Relaxed structures: amorphous Al0.5Ba0.5O1.07N0.12 on GaN

The learned potential PET-MAD made the insulator by melting and quenching. DFT then relaxed each cell, the stacks only partly.

A periodic stack with two interfaces, and hydrogen caps where the channel is cut (Al25Ba25Ga120H18N127O61), relaxed in r2SCAN:
376
Lattice="9.5674 5.5237 0 -9.5674 5.5237 0 0 0 49.7587" pbc="T T T"
Ga -1.524 2.819 0.037
Ga 1.722 2.798 0.07
Ga -0.001 5.547 0.079
Ga 1.655 8.2 0.261
N -3.142 1.836 0.513
N -3.245 7.402 0.513
N 0.077 1.861 0.593
N -4.772 4.539 0.579
N 7.975 4.614 0.574
N -6.373 7.231 0.622
N 1.523 10.095 0.645
N -1.6 4.636 0.677
N 1.584 4.605 0.666
N 3.302 7.234 0.69
N -0.017 7.351 0.736
N 4.838 4.594 0.765
Ga -4.779 4.592 2.548
Ga 7.975 4.605 2.547
Ga -3.199 7.374 2.522
Ga 6.375 7.364 2.54
Ga 0.012 1.838 2.57
Ga -7.989 4.615 2.588
Ga -1.601 4.612 2.601
Ga 1.594 4.612 2.62
Ga 4.792 4.606 2.647
Ga -6.37 7.34 2.592
Ga 3.224 7.339 2.608
Ga -0.013 7.364 2.64
N 0 0 3.237
N -4.784 2.762 3.237
N -1.595 2.762 3.237
N 1.595 2.762 3.237
N 4.784 2.762 3.237
N -6.378 5.524 3.237
N -3.189 5.524 3.237
N 0 5.524 3.237
N 3.189 5.524 3.237
N 6.378 5.524 3.237
N -1.595 8.286 3.237
N 1.595 8.286 3.237
Ga 0 0 5.194
Ga -4.784 2.762 5.194
Ga -1.595 2.762 5.194
Ga 1.595 2.762 5.194
Ga 4.784 2.762 5.194
Ga -6.378 5.524 5.194
Ga -3.189 5.524 5.194
Ga 0 5.524 5.194
Ga 3.189 5.524 5.194
Ga 6.378 5.524 5.194
Ga -1.595 8.286 5.194
Ga 1.595 8.286 5.194
N -3.189 1.841 5.835
N 0 1.841 5.835
N 3.189 1.841 5.835
N -7.973 4.603 5.835
N -4.784 4.603 5.835
N -1.595 4.603 5.835
N 1.595 4.603 5.835
N 4.784 4.603 5.835
N 7.973 4.603 5.835
N -3.189 7.365 5.835
N 0 7.365 5.835
N 3.189 7.365 5.835
Ga -3.189 1.841 7.791
Ga 0 1.841 7.791
Ga 3.189 1.841 7.791
Ga -7.973 4.603 7.791
Ga -4.784 4.603 7.791
Ga -1.595 4.603 7.791
Ga 1.595 4.603 7.791
Ga 4.784 4.603 7.791
Ga 7.973 4.603 7.791
Ga -3.189 7.365 7.791
Ga 0 7.365 7.791
Ga 3.189 7.365 7.791
N 0 0 8.432
N -4.784 2.762 8.432
N -1.595 2.762 8.432
N 1.595 2.762 8.432
N 4.784 2.762 8.432
N -6.378 5.524 8.432
N -3.189 5.524 8.432
N 0 5.524 8.432
N 3.189 5.524 8.432
N 6.378 5.524 8.432
N -1.595 8.286 8.432
N 1.595 8.286 8.432
Ga 0 0 10.389
Ga -4.784 2.762 10.389
Ga -1.595 2.762 10.389
Ga 1.595 2.762 10.389
Ga 4.784 2.762 10.389
Ga -6.378 5.524 10.389
Ga -3.189 5.524 10.389
Ga 0 5.524 10.389
Ga 3.189 5.524 10.389
Ga 6.378 5.524 10.389
Ga -1.595 8.286 10.389
Ga 1.595 8.286 10.389
N -3.189 1.841 11.029
N 0 1.841 11.029
N 3.189 1.841 11.029
N -7.973 4.603 11.029
N -4.784 4.603 11.029
N -1.595 4.603 11.029
N 1.595 4.603 11.029
N 4.784 4.603 11.029
N 7.973 4.603 11.029
N -3.189 7.365 11.029
N 0 7.365 11.029
N 3.189 7.365 11.029
H -3.189 1.841 12.049
H 0 1.841 12.049
H 3.189 1.841 12.049
H -7.973 4.603 12.049
H -1.595 4.603 12.049
H 4.784 4.603 12.049
H -3.189 7.365 12.049
H 0 7.365 12.049
H 3.189 7.365 12.049
H -3.189 1.841 16.009
H 0 1.841 16.009
H 3.189 1.841 16.009
H -7.973 4.603 16.009
H -1.595 4.603 16.009
H 4.784 4.603 16.009
H -3.189 7.365 16.009
H 0 7.365 16.009
H 3.189 7.365 16.009
N -3.189 1.841 17.029
N 0 1.841 17.029
N 3.189 1.841 17.029
N -7.973 4.603 17.029
N -4.784 4.603 17.029
N -1.595 4.603 17.029
N 1.595 4.603 17.029
N 4.784 4.603 17.029
N 7.973 4.603 17.029
N -3.189 7.365 17.029
N 0 7.365 17.029
N 3.189 7.365 17.029
Ga 0 0 17.669
Ga -4.784 2.762 17.669
Ga -1.595 2.762 17.669
Ga 1.595 2.762 17.669
Ga 4.784 2.762 17.669
Ga -6.378 5.524 17.669
Ga -3.189 5.524 17.669
Ga 0 5.524 17.669
Ga 3.189 5.524 17.669
Ga 6.378 5.524 17.669
Ga -1.595 8.286 17.669
Ga 1.595 8.286 17.669
N 0 0 19.626
N -4.784 2.762 19.626
N -1.595 2.762 19.626
N 1.595 2.762 19.626
N 4.784 2.762 19.626
N -6.378 5.524 19.626
N -3.189 5.524 19.626
N 0 5.524 19.626
N 3.189 5.524 19.626
N 6.378 5.524 19.626
N -1.595 8.286 19.626
N 1.595 8.286 19.626
Ga -3.189 1.841 20.266
Ga 0 1.841 20.266
Ga 3.189 1.841 20.266
Ga -7.973 4.603 20.266
Ga -4.784 4.603 20.266
Ga -1.595 4.603 20.266
Ga 1.595 4.603 20.266
Ga 4.784 4.603 20.266
Ga 7.973 4.603 20.266
Ga -3.189 7.365 20.266
Ga 0 7.365 20.266
Ga 3.189 7.365 20.266
N -3.189 1.841 22.223
N 0 1.841 22.223
N 3.189 1.841 22.223
N -7.973 4.603 22.223
N -4.784 4.603 22.223
N -1.595 4.603 22.223
N 1.595 4.603 22.223
N 4.784 4.603 22.223
N 7.973 4.603 22.223
N -3.189 7.365 22.223
N 0 7.365 22.223
N 3.189 7.365 22.223
Ga 0 0 22.863
Ga -4.784 2.762 22.863
Ga -1.595 2.762 22.863
Ga 1.595 2.762 22.863
Ga 4.784 2.762 22.863
Ga -6.378 5.524 22.863
Ga -3.189 5.524 22.863
Ga 0 5.524 22.863
Ga 3.189 5.524 22.863
Ga 6.378 5.524 22.863
Ga -1.595 8.286 22.863
Ga 1.595 8.286 22.863
N 0 0 24.82
N -4.784 2.762 24.82
N -1.595 2.762 24.82
N 1.595 2.762 24.82
N 4.784 2.762 24.82
N -6.378 5.524 24.82
N -3.189 5.524 24.82
N 0 5.524 24.82
N 3.189 5.524 24.82
N 6.378 5.524 24.82
N -1.595 8.286 24.82
N 1.595 8.286 24.82
Ga -0.02 1.833 25.406
Ga -4.777 4.641 25.428
Ga -1.603 4.61 25.389
Ga -3.153 1.837 25.453
Ga 1.605 4.628 25.458
Ga 7.97 4.604 25.522
Ga -0.02 7.346 25.523
Ga -6.36 7.358 25.491
Ga -3.201 7.372 25.484
Ga 3.154 7.355 25.454
Ga 1.594 10.124 25.471
Ga 4.797 4.605 25.565
N -1.635 4.662 27.238
N -0.051 1.844 27.333
N -3.123 1.947 27.425
N 1.67 4.639 27.436
N -4.782 4.662 27.384
N -3.26 7.397 27.395
N 1.579 10.104 27.394
N 3.149 1.817 27.493
N 7.982 4.624 27.512
N 4.834 4.667 27.545
N -0.061 7.276 27.53
N 3.129 7.42 27.468
Ga -4.787 2.804 27.638
Ga 1.525 2.767 27.761
Ga 0.031 0.04 28.055
Ga -1.47 2.954 28.092
Ga -0.046 5.33 28.103
Ga -6.389 5.469 28.133
Ga -3.14 5.555 28.059
Ga -1.698 8.27 28.092
Ga 1.463 8.304 28.12
Ga 3.257 5.604 28.226
Ga 6.44 5.66 28.247
Ga 4.768 2.77 28.293
N -0.36 3.879 29.528
O 0.562 0.385 29.792
O -6.377 4.795 29.871
N -2.913 5.432 29.903
O -2.034 8.175 29.949
O 3.221 5.831 30.04
O 6.68 6.283 29.954
O 0.889 8.633 29.965
N -4.91 8.053 30.139
Al -8.006 4.678 30.548
Al -3.483 7.025 30.64
Al -1.271 5.052 30.724
Ba -4.291 3.255 30.757
Ba 2.382 3.593 30.898
Al -0.581 8.071 30.937
O -0.182 6.382 31.167
Ba -0.81 1.837 31.437
Ba 5.818 4.68 31.771
Ba 2.512 7.16 32.191
O -1.709 4.322 32.278
O -7.985 4.659 32.262
O -3.488 6.61 32.399
O -1.037 8.793 32.451
Ba -6.222 6.227 32.997
O 1.163 2.635 33.083
N -4.419 3.762 33.207
Al -3.089 5.015 33.203
O 4.62 6.447 33.19
O 3.818 3.412 33.347
O -2.206 1.37 33.493
O 1.706 5.425 33.898
Al 5.741 7.596 33.909
Al 2.215 3.743 34.003
Ba -0.491 6.709 34.005
Ba -0.351 10.533 34.139
O -2.523 5.473 34.821
Ba -3.644 8.114 34.865
Ba -0.86 3.146 35.019
O -7.722 5.933 35.408
O 2.181 3.373 35.749
O 5.66 7.677 35.692
Ba 3.979 5.66 35.949
O -1.119 8.341 35.988
Ba -5.275 4.299 36.103
Al 2.651 1.786 36.292
O -5.221 6.961 36.371
O 6.193 4.421 36.73
O 8.934 5.456 36.944
Al -8.464 5.476 37.021
Al -1.698 9.553 37.179
O -1.067 3.813 37.361
O 2.045 9.691 37.635
Ba -2.259 5.948 37.734
O 1.736 1.424 37.778
Ba -2.822 2.264 38.157
O -4.082 4.392 38.376
O 3.014 5.848 38.364
Ba 1.269 3.843 38.637
Ba 0.952 7.672 38.587
O -1.597 9.016 38.866
Ba 5.105 4.008 39.131
Ba -6.2 5.695 39.488
O -0.605 5.679 39.968
O 3.24 2.712 40.082
Ba 8.655 5.66 40.545
O 1.434 8.654 40.841
O -1.236 2.803 40.863
O 5.906 5.583 40.918
Al -1.12 4.491 41.076
Ba 3.667 7.159 41.388
O -8.091 5.953 41.469
Ba -0.928 7.785 42.135
Al 1.811 9.879 42.062
Ba 2.783 2.491 42.403
O -6.025 4.195 42.479
Al 5.894 4.76 42.508
O -1.263 5.132 42.654
O -4.031 8.553 42.71
O 7.518 5.087 43.104
O 4.469 5.476 43.238
O 0.847 9.394 43.447
Ba -2.114 2.138 43.584
O 2.436 7.03 43.771
O -3.53 4.304 44.004
Al -5.22 4.706 43.98
Al -2.112 5.353 44.217
O -5.314 6.486 44.196
Al -4.024 7.736 44.292
O -2.399 7.084 44.367
Al 3.266 5.67 44.477
Al 1.902 8.504 44.535
O 2.127 4.299 44.726
O -6.225 3.919 45.264
Al 0.558 3.938 45.321
N -1.021 4.691 45.496
O 0.352 2.229 45.69
Ba -1.266 9.622 45.675
O 5.123 3.145 45.765
O 4.215 5.835 46.008
O -2.489 1.474 46.128
N 1.093 8.365 46.09
Ba -6.699 6.852 46.369
Al -0.909 1.794 46.905
Al 5.488 6.798 46.875
Al 4.574 4.306 46.956
Al 2.768 8.856 47.058
Al -1.464 4.835 47.252
Al 0.384 7.433 47.441
O 4.563 8.051 47.725
O -0.289 0.429 47.804
O -6.613 4.909 47.924
O 5.819 5.327 47.899
O -2.96 5.422 47.87
O -1.082 8.29 47.941
O -1.189 3.169 47.977
O -0.03 5.724 47.952
N 3.439 3.701 48.32
O 1.914 7.741 48.296
Ga -0.027 0.018 49.6
Ga 4.773 8.231 49.629
Ga 4.655 2.836 49.723
Ga 3.241 5.335 49.724
Ga -6.416 5.356 49.707
Ga -3.204 5.525 49.653
Ga 6.354 5.473 49.741
Ga -1.567 8.278 49.693

A periodic stack with two interfaces, and hydrogen caps where the channel is cut (Al25Ba25Ga120H18N127O61), relaxed in r2SCAN:
376
Lattice="9.5674 5.5237 0 -9.5674 5.5237 0 0 0 50.285" pbc="T T T"
Ga -1.613 2.77 0.033
Ga 1.58 2.769 -0.004
Ga -6.376 5.501 0.028
Ga -1.592 8.278 0.04
Ga -3.18 5.494 0.07
Ga 4.767 8.273 0.086
Ga -4.813 8.265 0.337
N -0.017 1.83 0.595
N -7.974 4.611 0.637
N 4.78 4.604 0.593
N 3.168 7.356 0.592
N -4.78 4.58 0.677
N -1.599 4.603 0.689
N 1.609 4.604 0.666
N 7.925 4.614 0.656
N -6.406 7.344 0.679
N -3.213 7.338 0.657
N 0.01 7.361 0.661
N 6.36 7.362 0.659
Ga -3.188 1.842 2.597
Ga -0.004 1.834 2.566
Ga 3.166 1.829 2.637
Ga -4.783 4.599 2.616
Ga -1.585 4.602 2.606
Ga 1.591 4.607 2.588
Ga 4.786 4.63 2.605
Ga 7.968 4.611 2.58
Ga -3.172 7.355 2.636
Ga 0.013 7.361 2.575
Ga 3.173 7.37 2.568
Ga 1.588 10.119 2.568
N 0 0 3.237
N -4.784 2.762 3.237
N -1.595 2.762 3.237
N 1.595 2.762 3.237
N 4.784 2.762 3.237
N -6.378 5.524 3.237
N -3.189 5.524 3.237
N 0 5.524 3.237
N 3.189 5.524 3.237
N 6.378 5.524 3.237
N -1.595 8.286 3.237
N 1.595 8.286 3.237
Ga 0 0 5.194
Ga -4.784 2.762 5.194
Ga -1.595 2.762 5.194
Ga 1.595 2.762 5.194
Ga 4.784 2.762 5.194
Ga -6.378 5.524 5.194
Ga -3.189 5.524 5.194
Ga 0 5.524 5.194
Ga 3.189 5.524 5.194
Ga 6.378 5.524 5.194
Ga -1.595 8.286 5.194
Ga 1.595 8.286 5.194
N -3.189 1.841 5.835
N 0 1.841 5.835
N 3.189 1.841 5.835
N -7.973 4.603 5.835
N -4.784 4.603 5.835
N -1.595 4.603 5.835
N 1.595 4.603 5.835
N 4.784 4.603 5.835
N 7.973 4.603 5.835
N -3.189 7.365 5.835
N 0 7.365 5.835
N 3.189 7.365 5.835
Ga -3.189 1.841 7.791
Ga 0 1.841 7.791
Ga 3.189 1.841 7.791
Ga -7.973 4.603 7.791
Ga -4.784 4.603 7.791
Ga -1.595 4.603 7.791
Ga 1.595 4.603 7.791
Ga 4.784 4.603 7.791
Ga 7.973 4.603 7.791
Ga -3.189 7.365 7.791
Ga 0 7.365 7.791
Ga 3.189 7.365 7.791
N 0 0 8.432
N -4.784 2.762 8.432
N -1.595 2.762 8.432
N 1.595 2.762 8.432
N 4.784 2.762 8.432
N -6.378 5.524 8.432
N -3.189 5.524 8.432
N 0 5.524 8.432
N 3.189 5.524 8.432
N 6.378 5.524 8.432
N -1.595 8.286 8.432
N 1.595 8.286 8.432
Ga 0 0 10.389
Ga -4.784 2.762 10.389
Ga -1.595 2.762 10.389
Ga 1.595 2.762 10.389
Ga 4.784 2.762 10.389
Ga -6.378 5.524 10.389
Ga -3.189 5.524 10.389
Ga 0 5.524 10.389
Ga 3.189 5.524 10.389
Ga 6.378 5.524 10.389
Ga -1.595 8.286 10.389
Ga 1.595 8.286 10.389
N -3.189 1.841 11.029
N 0 1.841 11.029
N 3.189 1.841 11.029
N -7.973 4.603 11.029
N -4.784 4.603 11.029
N -1.595 4.603 11.029
N 1.595 4.603 11.029
N 4.784 4.603 11.029
N 7.973 4.603 11.029
N -3.189 7.365 11.029
N 0 7.365 11.029
N 3.189 7.365 11.029
H -3.189 1.841 12.049
H 0 1.841 12.049
H 3.189 1.841 12.049
H -7.973 4.603 12.049
H -1.595 4.603 12.049
H 4.784 4.603 12.049
H -3.189 7.365 12.049
H 0 7.365 12.049
H 3.189 7.365 12.049
H -3.189 1.841 16.009
H 0 1.841 16.009
H 3.189 1.841 16.009
H -7.973 4.603 16.009
H -1.595 4.603 16.009
H 4.784 4.603 16.009
H -3.189 7.365 16.009
H 0 7.365 16.009
H 3.189 7.365 16.009
N -3.189 1.841 17.029
N 0 1.841 17.029
N 3.189 1.841 17.029
N -7.973 4.603 17.029
N -4.784 4.603 17.029
N -1.595 4.603 17.029
N 1.595 4.603 17.029
N 4.784 4.603 17.029
N 7.973 4.603 17.029
N -3.189 7.365 17.029
N 0 7.365 17.029
N 3.189 7.365 17.029
Ga 0 0 17.669
Ga -4.784 2.762 17.669
Ga -1.595 2.762 17.669
Ga 1.595 2.762 17.669
Ga 4.784 2.762 17.669
Ga -6.378 5.524 17.669
Ga -3.189 5.524 17.669
Ga 0 5.524 17.669
Ga 3.189 5.524 17.669
Ga 6.378 5.524 17.669
Ga -1.595 8.286 17.669
Ga 1.595 8.286 17.669
N 0 0 19.626
N -4.784 2.762 19.626
N -1.595 2.762 19.626
N 1.595 2.762 19.626
N 4.784 2.762 19.626
N -6.378 5.524 19.626
N -3.189 5.524 19.626
N 0 5.524 19.626
N 3.189 5.524 19.626
N 6.378 5.524 19.626
N -1.595 8.286 19.626
N 1.595 8.286 19.626
Ga -3.189 1.841 20.266
Ga 0 1.841 20.266
Ga 3.189 1.841 20.266
Ga -7.973 4.603 20.266
Ga -4.784 4.603 20.266
Ga -1.595 4.603 20.266
Ga 1.595 4.603 20.266
Ga 4.784 4.603 20.266
Ga 7.973 4.603 20.266
Ga -3.189 7.365 20.266
Ga 0 7.365 20.266
Ga 3.189 7.365 20.266
N -3.189 1.841 22.223
N 0 1.841 22.223
N 3.189 1.841 22.223
N -7.973 4.603 22.223
N -4.784 4.603 22.223
N -1.595 4.603 22.223
N 1.595 4.603 22.223
N 4.784 4.603 22.223
N 7.973 4.603 22.223
N -3.189 7.365 22.223
N 0 7.365 22.223
N 3.189 7.365 22.223
Ga 0 0 22.863
Ga -4.784 2.762 22.863
Ga -1.595 2.762 22.863
Ga 1.595 2.762 22.863
Ga 4.784 2.762 22.863
Ga -6.378 5.524 22.863
Ga -3.189 5.524 22.863
Ga 0 5.524 22.863
Ga 3.189 5.524 22.863
Ga 6.378 5.524 22.863
Ga -1.595 8.286 22.863
Ga 1.595 8.286 22.863
N 0 0 24.82
N -4.784 2.762 24.82
N -1.595 2.762 24.82
N 1.595 2.762 24.82
N 4.784 2.762 24.82
N -6.378 5.524 24.82
N -3.189 5.524 24.82
N 0 5.524 24.82
N 3.189 5.524 24.82
N 6.378 5.524 24.82
N -1.595 8.286 24.82
N 1.595 8.286 24.82
Ga -0.004 1.84 25.437
Ga -1.597 4.591 25.388
Ga -3.203 7.374 25.396
Ga 0.016 7.377 25.405
Ga 3.192 1.845 25.451
Ga -7.964 4.604 25.455
Ga -4.764 4.608 25.519
Ga 1.585 4.621 25.509
Ga 4.783 4.603 25.479
Ga 3.202 7.369 25.524
Ga 6.37 7.36 25.517
Ga -1.598 10.11 25.488
N -1.597 4.534 27.272
N -3.245 7.416 27.28
N 0.095 7.422 27.304
N -0.007 1.804 27.368
N 3.158 1.87 27.385
N -7.916 4.632 27.406
N 4.77 4.612 27.402
N -4.693 4.675 27.527
N 1.514 4.661 27.549
N 6.378 7.328 27.493
N 3.239 7.392 27.509
N -1.562 10.028 27.475
Ga -1.593 2.759 28.017
Ga 1.551 2.765 27.985
Ga -6.334 5.572 28.02
Ga -0.203 5.649 27.987
Ga -2.986 5.651 27.995
Ga -1.592 8.076 27.991
Ga 0.012 11.016 27.971
Ga 4.779 2.761 28.063
Ga 3.209 5.53 28.131
Ga 6.402 5.459 28.115
Ga 1.632 8.316 28.063
Ga -4.725 2.803 28.273
N -1.577 6.444 29.33
O -1.218 2.896 29.797
O 0.136 0.089 29.893
O 1.511 2.509 29.888
O 6.408 5.043 29.899
N -4.889 8.178 29.936
O 1.465 8.606 29.893
O 3.389 5.337 29.976
O -6.568 5.736 29.97
O -4.696 3.088 30.063
Al -0.094 1.77 30.509
Al 3.111 1.978 30.525
Al 4.875 4.416 30.474
Al -7.96 4.719 30.54
Ba 0.47 4.793 31.056
Ba -3.961 5.268 31.095
Ba -1.268 8.731 31.213
Ba 3.398 7.385 31.75
O -0.195 2.062 32.184
O 3.096 2.28 32.248
O 4.904 4.637 32.244
O 1.492 10.17 32.234
O -0.017 6.517 32.827
Al 3.573 3.746 33.088
O 2.199 4.82 33.278
O -3.514 4.763 33.426
O -2.284 8.749 33.413
Ba -2.253 2.524 33.681
Al 6.002 4.336 33.789
Ba 1.458 1.249 33.884
Al 0.754 5.5 34.069
O 3.46 7.908 34.197
Ba 0.986 8.686 34.262
O 4.561 3.55 34.515
O -0.326 4.23 34.579
O 6.397 5.794 34.626
Ba -2.284 6.45 34.666
O 0.957 6.469 35.492
Ba -5.003 4.084 35.63
Ba 3.565 5.814 35.73
O 1.501 2.741 36.085
Al 0.007 3.648 36.252
O -7.062 5.581 36.254
O -1.641 2.85 36.387
O -0.073 9.633 36.367
Ba 7.713 5.872 36.928
Al 2.154 1.572 37.213
O -3.037 5.336 37.253
Al 1.291 10.221 37.33
O 4.53 7.618 37.41
Ba -0.297 7.39 37.607
Al -1.985 4.01 37.774
N -0.196 4.503 37.886
O 0.725 0.743 37.979
O 2.392 5.968 38.334
N 1.911 8.957 38.426
O 3.26 1.99 38.488
Al 3.072 7.613 38.501
Al 5.546 7.342 38.86
O -2.8 3.07 39.044
O 6.146 5.718 38.984
Al 0.955 5.223 39.07
Ba -4.725 5.387 39.31
Ba 4.082 4.176 39.659
O 4.17 7.686 39.965
O 0.207 6.584 40.053
Ba 0.964 1.895 40.233
O 1.45 4.388 40.566
Ba 1.813 8.77 41.17
O -3.583 5.728 41.504
Al 0.626 5.68 41.532
Ba -2.767 2.281 41.755
O -7.463 5.758 41.859
O 4.434 3.236 41.977
Ba -2.485 8.951 41.963
O -0.414 1.598 42.449
O -0.739 5.138 42.476
O 1.738 6.533 42.549
Al -2.434 5.553 42.826
O 6.285 5.626 42.819
O -0.04 9.735 42.92
Al -8.86 5.824 42.985
Ba -5.46 6.647 43.195
Ba 3.946 5.284 43.361
O -2.971 4.055 43.687
O -2.494 7.031 43.801
Ba 0.115 3.439 44.314
O 1.233 1.027 44.518
Ba 0.241 7.489 44.56
Ba 7.662 5.598 44.984
Al -3.194 3.913 45.399
O 4.904 4.291 45.771
O -3.147 2.256 46.043
N -0.814 9.129 46.041
O -1.699 4.59 46.086
O -4.578 4.789 46.089
O 3.404 6.869 46.132
O 2.011 4.409 46.155
Ba -3.027 7.797 46.401
Al 3.613 5.154 46.475
Ba -7.871 6.174 46.918
Al -3.314 1.916 47.724
Al 2.957 7.464 47.687
Al -0.226 9.069 47.73
Al -1.592 4.539 47.81
Al 1.48 4.458 47.828
Al -4.715 4.664 47.797
N 1.527 8.381 48.246
O -4.901 2.84 48.34
O 2.979 5.602 48.345
N -0.046 5.158 48.43
O 6.108 5.879 48.419
O -0.088 10.752 48.449
O -1.976 2.867 48.471
O 1.842 2.866 48.481
O -3.157 5.27 48.474
O -5.955 5.597 48.533
O -1.583 8.237 48.551
Ga 1.542 8.314 50.127
Ga -0.004 5.537 50.234
Ga 6.391 5.536 50.181
Ga -0.033 11.012 50.234
Ga 3.167 5.511 50.278
